Relaxed structures from a DFT study of Ta on Ir's site in Ir (Fm-3m)

They can include metastable forms and reference structures, such as a clean host or a free molecule. Learned potentials proposed many of the starting structures, and made any amorphous part.

A periodic cell (Ir215Ta), relaxed in r2SCAN:
216
Lattice="0 11.5368 11.5368 11.5368 0 11.5368 11.5368 11.5368 0" pbc="T T T"
Ta 0 0 0
Ir 1.922 1.922 0
Ir 3.869 3.869 0
Ir 5.768 5.768 0
Ir 7.668 7.668 0
Ir 9.615 9.615 0
Ir 1.922 0 1.922
Ir 0 1.922 1.922
Ir 3.844 1.924 1.924
Ir 1.924 3.844 1.924
Ir 5.77 3.845 1.925
Ir 3.845 5.77 1.925
Ir 7.692 5.767 1.925
Ir 5.767 7.692 1.925
Ir 9.613 7.693 1.924
Ir 7.693 9.613 1.924
Ir 11.537 9.615 1.922
Ir 9.615 11.537 1.922
Ir 1.924 1.924 3.844
Ir 5.77 1.925 3.845
Ir 3.843 3.843 3.843
Ir 7.691 3.846 3.846
Ir 1.925 5.77 3.845
Ir 5.768 5.768 3.847
Ir 9.612 5.767 3.845
Ir 3.846 7.691 3.846
Ir 7.693 7.693 3.843
Ir 5.767 9.612 3.845
Ir 9.613 9.613 3.844
Ir 11.537 11.537 3.845
Ir 3.869 0 3.869
Ir 0 3.869 3.869
Ir 11.537 7.668 3.869
Ir 7.668 11.537 3.869
Ir 5.768 0 5.768
Ir 3.845 1.925 5.77
Ir 7.692 1.925 5.767
Ir 1.925 3.845 5.77
Ir 5.768 3.847 5.768
Ir 9.612 3.845 5.767
Ir 0 5.768 5.768
Ir 3.847 5.768 5.768
Ir 7.69 5.768 5.768
Ir 11.537 5.768 5.768
Ir 1.925 7.692 5.767
Ir 5.768 7.69 5.768
Ir 9.612 7.692 5.77
Ir 13.462 7.692 5.77
Ir 3.845 9.612 5.767
Ir 7.692 9.612 5.77
Ir 11.537 9.615 5.766
Ir 15.382 9.612 5.77
Ir 5.768 11.537 5.768
Ir 9.615 11.537 5.766
Ir 13.459 11.537 5.766
Ir 7.692 13.462 5.77
Ir 11.537 13.459 5.766
Ir 9.612 15.382 5.77
Ir 7.668 0 7.668
Ir 5.767 1.925 7.692
Ir 9.613 1.924 7.693
Ir 3.846 3.846 7.691
Ir 7.693 3.843 7.693
Ir 11.537 3.869 7.668
Ir 1.925 5.767 7.692
Ir 5.768 5.768 7.69
Ir 9.612 5.77 7.692
Ir 13.462 5.77 7.692
Ir 0 7.668 7.668
Ir 3.843 7.693 7.693
Ir 7.691 7.691 7.691
Ir 11.537 7.692 7.692
Ir 15.383 7.691 7.691
Ir 1.924 9.613 7.693
Ir 5.77 9.612 7.692
Ir 9.614 9.614 7.692
Ir 13.46 9.614 7.692
Ir 17.304 9.612 7.692
Ir 3.869 11.537 7.668
Ir 7.692 11.537 7.692
Ir 11.537 11.537 7.692
Ir 15.382 11.537 7.692
Ir 5.77 13.462 7.692
Ir 9.614 13.46 7.692
Ir 13.46 13.46 7.692
Ir 7.691 15.383 7.691
Ir 11.537 15.382 7.692
Ir 9.612 17.304 7.692
Ir 9.615 0 9.615
Ir 7.693 1.924 9.613
Ir 11.537 1.922 9.615
Ir 5.767 3.845 9.612
Ir 9.613 3.844 9.613
Ir 3.845 5.767 9.612
Ir 7.692 5.77 9.612
Ir 11.537 5.766 9.615
Ir 15.382 5.77 9.612
Ir 1.924 7.693 9.613
Ir 5.77 7.692 9.612
Ir 9.614 7.692 9.614
Ir 13.46 7.692 9.614
Ir 17.304 7.692 9.612
Ir 0 9.615 9.615
Ir 3.844 9.613 9.613
Ir 7.692 9.614 9.614
Ir 11.537 9.614 9.614
Ir 15.382 9.614 9.614
Ir 1.922 11.537 9.615
Ir 5.766 11.537 9.615
Ir 9.614 11.537 9.614
Ir 13.46 11.537 9.614
Ir 17.308 11.537 9.615
Ir 7.692 13.46 9.614
Ir 11.537 13.46 9.614
Ir 15.382 13.46 9.614
Ir 5.77 15.382 9.612
Ir 9.614 15.382 9.614
Ir 13.46 15.382 9.614
Ir 7.692 17.304 9.612
Ir 11.537 17.308 9.615
Ir 9.615 1.922 11.537
Ir 11.537 3.845 11.537
Ir 7.668 3.869 11.537
Ir 5.768 5.768 11.537
Ir 9.615 5.766 11.537
Ir 13.459 5.766 11.537
Ir 3.869 7.668 11.537
Ir 7.692 7.692 11.537
Ir 11.537 7.692 11.537
Ir 15.382 7.692 11.537
Ir 1.922 9.615 11.537
Ir 5.766 9.615 11.537
Ir 9.614 9.614 11.537
Ir 13.46 9.614 11.537
Ir 17.308 9.615 11.537
Ir 3.845 11.537 11.537
Ir 7.692 11.537 11.537
Ir 11.537 11.537 11.537
Ir 15.382 11.537 11.537
Ir 19.229 11.537 11.537
Ir 5.766 13.459 11.537
Ir 9.614 13.46 11.537
Ir 13.46 13.46 11.537
Ir 17.308 13.459 11.537
Ir 7.692 15.382 11.537
Ir 11.537 15.382 11.537
Ir 15.382 15.382 11.537
Ir 9.615 17.308 11.537
Ir 13.459 17.308 11.537
Ir 11.537 19.229 11.537
Ir 7.692 5.77 13.462
Ir 11.537 5.766 13.459
Ir 5.77 7.692 13.462
Ir 9.614 7.692 13.46
Ir 13.46 7.692 13.46
Ir 7.692 9.614 13.46
Ir 11.537 9.614 13.46
Ir 15.382 9.614 13.46
Ir 5.766 11.537 13.459
Ir 9.614 11.537 13.46
Ir 13.46 11.537 13.46
Ir 17.308 11.537 13.459
Ir 7.692 13.46 13.46
Ir 11.537 13.46 13.46
Ir 15.382 13.46 13.46
Ir 19.23 13.46 13.46
Ir 9.614 15.382 13.46
Ir 13.46 15.382 13.46
Ir 17.304 15.382 13.462
Ir 21.15 15.381 13.46
Ir 11.537 17.308 13.459
Ir 15.382 17.304 13.462
Ir 13.46 19.23 13.46
Ir 15.381 21.15 13.46
Ir 9.612 5.77 15.382
Ir 7.691 7.691 15.383
Ir 11.537 7.692 15.382
Ir 5.77 9.612 15.382
Ir 9.614 9.614 15.382
Ir 13.46 9.614 15.382
Ir 7.692 11.537 15.382
Ir 11.537 11.537 15.382
Ir 15.382 11.537 15.382
Ir 9.614 13.46 15.382
Ir 13.46 13.46 15.382
Ir 17.304 13.462 15.382
Ir 21.15 13.46 15.381
Ir 11.537 15.382 15.382
Ir 15.383 15.383 15.383
Ir 19.23 15.38 15.38
Ir 13.462 17.304 15.382
Ir 17.305 17.305 15.384
Ir 15.38 19.23 15.38
Ir 13.46 21.15 15.381
Ir 9.612 7.692 17.304
Ir 7.692 9.612 17.304
Ir 11.537 9.615 17.308
Ir 9.615 11.537 17.308
Ir 13.459 11.537 17.308
Ir 11.537 13.459 17.308
Ir 15.382 13.462 17.304
Ir 13.462 15.382 17.304
Ir 17.305 15.384 17.305
Ir 15.384 17.305 17.305
Ir 19.227 17.305 17.305
Ir 17.305 19.227 17.305
Ir 11.537 11.537 19.229
Ir 13.46 13.46 19.23
Ir 15.38 15.38 19.23
Ir 17.305 17.305 19.227
Ir 19.23 19.23 19.23
Ir 21.15 21.15 19.23
Ir 15.381 13.46 21.15
Ir 13.46 15.381 21.15
Ir 21.15 19.23 21.15
Ir 19.23 21.15 21.15
